Relaxed structures: Immm CsS(101) on Fd-3m Si(111)

4 cells of CsS(101) on 12 of Si(111), with [010] along [10-1]; the film is strained by +4.8% and −2.8% in the plane and −0.5% along its normal. The learned potential PET-MAD placed the film on the substrate, for up to three pairs of terminations. DFT then relaxed up to 6 Å on each side of the interface, with the rest of the substrate held and the rest of the film rigid, and the same atoms of each slab alone.

The interface (40 Cs, 12 H, 40 S and 192 Si atoms), relaxed in r2SCAN+rVV10:
284
Lattice="-7.6806 0 0 0 -19.9548 0 0 0 60.48" pbc="T T F"
H -7.669 -19.949 7.267
H -3.829 -19.949 7.267
H -5.749 -16.623 7.267
H -1.909 -16.623 7.267
H -7.669 -13.297 7.267
H -3.829 -13.297 7.267
H -5.749 -9.972 7.267
H -1.909 -9.972 7.267
H -7.669 -6.646 7.267
H -3.829 -6.646 7.267
H -5.749 -3.32 7.267
H -1.909 -3.32 7.267
Si -7.672 -19.951 8.761
Si -3.832 -19.951 8.761
Si -5.752 -16.625 8.761
Si -1.912 -16.625 8.761
Si -7.672 -13.299 8.761
Si -3.832 -13.299 8.761
Si -5.752 -9.973 8.761
Si -1.912 -9.973 8.761
Si -7.672 -6.648 8.761
Si -3.832 -6.648 8.761
Si -5.752 -3.322 8.761
Si -1.912 -3.322 8.761
Si -5.753 -18.844 9.517
Si -1.913 -18.844 9.517
Si -7.673 -15.518 9.517
Si -3.833 -15.518 9.517
Si -5.753 -12.192 9.517
Si -1.913 -12.192 9.517
Si -7.673 -8.866 9.517
Si -3.833 -8.866 9.517
Si -5.753 -5.54 9.517
Si -1.913 -5.54 9.517
Si -7.673 -2.215 9.517
Si -3.833 -2.215 9.517
Si -5.751 -18.843 11.866
Si -1.911 -18.843 11.866
Si -7.671 -15.517 11.866
Si -3.831 -15.517 11.866
Si -5.751 -12.191 11.866
Si -1.911 -12.191 11.866
Si -7.671 -8.865 11.866
Si -3.831 -8.865 11.866
Si -5.751 -5.539 11.866
Si -1.911 -5.539 11.866
Si -7.671 -2.214 11.866
Si -3.831 -2.214 11.866
Si -7.671 -17.735 12.645
Si -3.831 -17.735 12.645
Si -5.751 -14.409 12.645
Si -1.911 -14.409 12.645
Si -7.671 -11.083 12.645
Si -3.831 -11.083 12.645
Si -5.751 -7.757 12.645
Si -1.911 -7.757 12.645
Si -7.671 -4.431 12.645
Si -3.831 -4.431 12.645
Si -5.751 -1.106 12.645
Si -1.911 -1.106 12.645
Si -3.84 -17.738 14.992
Si 0 -17.738 14.992
Si -5.76 -14.412 14.992
Si -1.92 -14.412 14.992
Si -3.84 -11.086 14.992
Si 0 -11.086 14.992
Si -5.76 -7.76 14.992
Si -1.92 -7.76 14.992
Si -3.84 -4.434 14.992
Si 0 -4.434 14.992
Si -5.76 -1.109 14.992
Si -1.92 -1.109 14.992
Si -5.76 -16.629 15.776
Si -1.92 -16.629 15.776
Si -3.84 -13.303 15.776
Si 0 -13.303 15.776
Si -5.76 -9.977 15.776
Si -1.92 -9.977 15.776
Si -3.84 -6.652 15.776
Si 0 -6.652 15.776
Si -5.76 -3.326 15.776
Si -1.92 -3.326 15.776
Si -3.84 0 15.776
Si 0 0 15.776
Si -5.76 -16.629 18.128
Si -1.92 -16.629 18.128
Si -3.84 -13.303 18.128
Si 0 -13.303 18.128
Si -5.76 -9.977 18.128
Si -1.92 -9.977 18.128
Si -3.84 -6.652 18.128
Si 0 -6.652 18.128
Si -5.76 -3.326 18.128
Si -1.92 -3.326 18.128
Si -3.84 0 18.128
Si 0 0 18.128
Si -5.76 -18.846 18.912
Si -1.92 -18.846 18.912
Si -3.84 -15.52 18.912
Si 0 -15.52 18.912
Si -5.76 -12.195 18.912
Si -1.92 -12.195 18.912
Si -3.84 -8.869 18.912
Si 0 -8.869 18.912
Si -5.76 -5.543 18.912
Si -1.92 -5.543 18.912
Si -3.84 -2.217 18.912
Si 0 -2.217 18.912
Si -5.76 -18.846 21.263
Si -1.92 -18.846 21.263
Si -3.84 -15.52 21.263
Si 0 -15.52 21.263
Si -5.76 -12.195 21.263
Si -1.92 -12.195 21.263
Si -3.84 -8.869 21.263
Si 0 -8.869 21.263
Si -5.76 -5.543 21.263
Si -1.92 -5.543 21.263
Si -3.84 -2.217 21.263
Si 0 -2.217 21.263
Si -3.84 -17.738 22.047
Si 0 -17.738 22.047
Si -5.76 -14.412 22.047
Si -1.92 -14.412 22.047
Si -3.84 -11.086 22.047
Si 0 -11.086 22.047
Si -5.76 -7.76 22.047
Si -1.92 -7.76 22.047
Si -3.84 -4.434 22.047
Si 0 -4.434 22.047
Si -5.76 -1.109 22.047
Si -1.92 -1.109 22.047
Si -3.84 -17.738 24.399
Si 0 -17.738 24.399
Si -5.76 -14.412 24.399
Si -1.92 -14.412 24.399
Si -3.84 -11.086 24.399
Si 0 -11.086 24.399
Si -5.76 -7.76 24.399
Si -1.92 -7.76 24.399
Si -3.84 -4.434 24.399
Si 0 -4.434 24.399
Si -5.76 -1.109 24.399
Si -1.92 -1.109 24.399
Si -5.76 -16.629 25.183
Si -1.92 -16.629 25.183
Si -3.84 -13.303 25.183
Si 0 -13.303 25.183
Si -5.76 -9.977 25.183
Si -1.92 -9.977 25.183
Si -3.84 -6.652 25.183
Si 0 -6.652 25.183
Si -5.76 -3.326 25.183
Si -1.92 -3.326 25.183
Si -3.84 0 25.183
Si 0 0 25.183
Si -7.678 -19.947 27.531
Si -1.925 -16.651 27.54
Si -5.772 -16.644 27.528
Si -3.856 -13.304 27.539
Si -0.007 -13.302 27.546
Si -1.917 -9.947 27.541
Si -3.83 -6.663 27.538
Si -0.003 -6.674 27.546
Si -5.726 -3.318 27.545
Si -1.92 -3.333 27.544
Si -3.839 -0.006 27.527
Si -5.768 -9.98 27.564
Si -5.755 -18.85 28.302
Si -1.924 -18.867 28.321
Si -3.845 -15.525 28.299
Si -0.014 -15.524 28.312
Si -1.938 -12.176 28.289
Si -5.758 -5.544 28.276
Si -1.907 -5.544 28.336
Si -7.665 -2.229 28.281
Si -5.768 -12.206 28.361
Si -3.845 -8.867 28.361
Si 0.001 -8.877 28.393
Si -3.814 -2.203 28.362
Si -5.765 -18.802 30.63
Si -5.718 -5.509 30.638
Si -1.945 -18.799 30.66
Si -3.897 -15.678 30.692
Si -0.013 -15.687 30.71
Si -5.866 -12.192 30.741
Si -1.878 -12.125 30.667
Si -3.768 -8.783 30.735
Si -2.038 -5.635 30.718
Si -3.88 -2.259 30.735
Si -7.622 -2.152 30.665
Si -1.952 -14.436 30.797
Si -0.121 -8.934 30.768
Si -0.063 -4.442 30.963
Si -5.834 -7.75 31.334
Si -5.804 -14.477 31.43
Si -3.877 -11.051 31.377
Si -1.917 -1.084 31.367
Si -5.742 -1.023 31.478
Si -3.853 -17.824 31.629
Si -0.014 -17.841 31.595
Si -3.869 -4.447 31.602
Si -0.037 -11.133 31.736
Si -1.914 -7.746 31.802
S -4.462 -11.242 33.492
S -5.352 -7.64 33.471
S -1.323 -1.096 33.538
S -5.495 -15.018 33.6
Cs -2.289 -13.801 34.051
Cs -1.655 -4.38 34.203
Cs -5.818 -2.994 34.285
Cs -5.804 -18.86 34.397
Cs -1.998 -17.904 34.733
Cs -0.128 -9.32 34.662
S -6.443 -6.304 34.673
S -7.13 -15.609 34.762
S -2.979 -1.231 34.83
S -3.209 -10.787 35.12
Cs -6.41 -12.542 35.692
Cs -3.147 -7.431 35.691
Cs -6.545 -16.263 38.043
Cs -6.557 -6.211 38.045
Cs -2.693 -1.284 38.128
Cs -2.735 -11.285 38.292
S -3.8 -18.153 38.936
S -1.676 -18.049 38.927
S -7.641 -13.164 38.936
S -5.516 -13.06 38.927
S -3.8 -8.175 38.936
S -1.676 -8.072 38.927
S -7.641 -3.187 38.936
S -5.516 -3.083 38.927
Cs -2.759 -15.034 40.097
Cs -6.599 -10.046 40.097
Cs -2.759 -5.057 40.097
Cs -6.599 -0.068 40.097
Cs -2.719 -18.677 42.184
Cs -6.56 -13.688 42.184
Cs -2.719 -8.699 42.184
Cs -6.56 -3.71 42.184
S -1.676 -15.554 43.348
S -5.516 -10.565 43.348
S -1.676 -5.576 43.348
S -5.516 -0.588 43.348
S -3.8 -15.657 43.357
S -7.641 -10.669 43.357
S -3.8 -5.68 43.357
S -7.641 -0.691 43.357
Cs -6.599 -17.527 44.517
Cs -2.759 -12.539 44.517
Cs -6.599 -7.55 44.517
Cs -2.759 -2.561 44.517
Cs -2.719 -16.181 46.605
Cs -6.56 -11.192 46.605
Cs -2.719 -6.204 46.605
Cs -6.56 -1.215 46.605
S -7.641 -18.15 47.778
S -5.516 -18.047 47.769
S -3.8 -13.162 47.778
S -1.676 -13.058 47.769
S -7.641 -8.173 47.778
S -5.516 -8.069 47.769
S -3.8 -3.184 47.778
S -1.676 -3.081 47.769
Cs -6.591 -15.003 48.918
Cs -2.751 -10.014 48.918
Cs -6.591 -5.026 48.918
Cs -2.751 -0.037 48.918
Cs -6.57 -18.603 51.041
Cs -2.729 -13.615 51.041
Cs -6.57 -8.626 51.041
Cs -2.729 -3.637 51.041
S -7.637 -15.527 52.163
S -5.518 -15.522 52.166
S -3.796 -10.538 52.163
S -1.678 -10.533 52.166
S -7.637 -5.55 52.163
S -5.518 -5.545 52.166
S -3.796 -0.561 52.163
S -1.678 -0.556 52.166
Cs -2.73 -17.502 53.235
Cs -6.57 -12.514 53.235
Cs -2.73 -7.525 53.235
Cs -6.57 -2.536 53.235

The strained slab of Immm CsS(101) alone (40 Cs and 40 S atoms), relaxed in r2SCAN+rVV10:
80
Lattice="-7.6806 0 0 0 -19.9548 0 0 0 33.6" pbc="T T F"
Cs -6.579 -18.709 6.944
Cs -2.746 -13.717 6.944
Cs -6.587 -8.729 6.915
Cs -2.74 -3.733 6.913
S -7.645 -15.698 8.002
S -5.527 -15.691 7.993
S -3.812 -10.711 8.01
S -1.694 -10.701 7.993
S -7.649 -5.723 7.998
S -5.531 -5.721 7.98
S -3.802 -0.734 8.009
S -1.684 -0.735 7.992
Cs -2.74 -17.598 9.106
Cs -6.591 -12.611 9.108
Cs -2.751 -7.622 9.107
Cs -6.589 -2.643 9.112
Cs -6.58 -16.193 11.249
Cs -2.739 -11.201 11.25
Cs -6.582 -6.206 11.241
Cs -2.736 -1.224 11.248
S -3.825 -18.133 12.389
S -1.7 -18.029 12.379
S -7.665 -13.144 12.389
S -5.54 -13.041 12.379
S -3.825 -8.156 12.389
S -1.7 -8.052 12.379
S -7.665 -3.167 12.389
S -5.54 -3.063 12.379
Cs -2.783 -15.015 13.549
Cs -6.623 -10.026 13.549
Cs -2.783 -5.037 13.549
Cs -6.623 -0.049 13.549
Cs -2.744 -18.657 15.636
Cs -6.584 -13.668 15.636
Cs -2.744 -8.679 15.636
Cs -6.584 -3.691 15.636
S -3.825 -15.637 16.809
S -1.7 -15.534 16.8
S -7.665 -10.649 16.809
S -5.54 -10.545 16.8
S -3.825 -5.66 16.809
S -1.7 -5.556 16.8
S -7.665 -0.671 16.809
S -5.54 -0.568 16.8
Cs -6.623 -17.508 17.97
Cs -2.783 -12.519 17.97
Cs -6.623 -7.53 17.97
Cs -2.783 -2.542 17.97
Cs -2.744 -16.161 20.057
Cs -6.584 -11.172 20.057
Cs -2.744 -6.184 20.057
Cs -6.584 -1.195 20.057
S -7.665 -18.131 21.23
S -5.54 -18.027 21.221
S -3.825 -13.142 21.23
S -1.7 -13.038 21.221
S -7.665 -8.153 21.23
S -5.54 -8.05 21.221
S -3.825 -3.164 21.23
S -1.7 -3.061 21.221
Cs -6.616 -14.983 22.37
Cs -2.775 -9.995 22.37
Cs -6.616 -5.006 22.37
Cs -2.775 -0.017 22.37
Cs -6.594 -18.584 24.494
Cs -2.754 -13.595 24.494
Cs -6.594 -8.606 24.494
Cs -2.754 -3.618 24.494
S -7.661 -15.507 25.615
S -5.543 -15.502 25.618
S -3.821 -10.518 25.615
S -1.702 -10.513 25.618
S -7.661 -5.53 25.615
S -5.543 -5.525 25.618
S -3.821 -0.541 25.615
S -1.702 -0.536 25.618
Cs -2.754 -17.483 26.687
Cs -6.595 -12.494 26.687
Cs -2.754 -7.505 26.687
Cs -6.595 -2.516 26.687
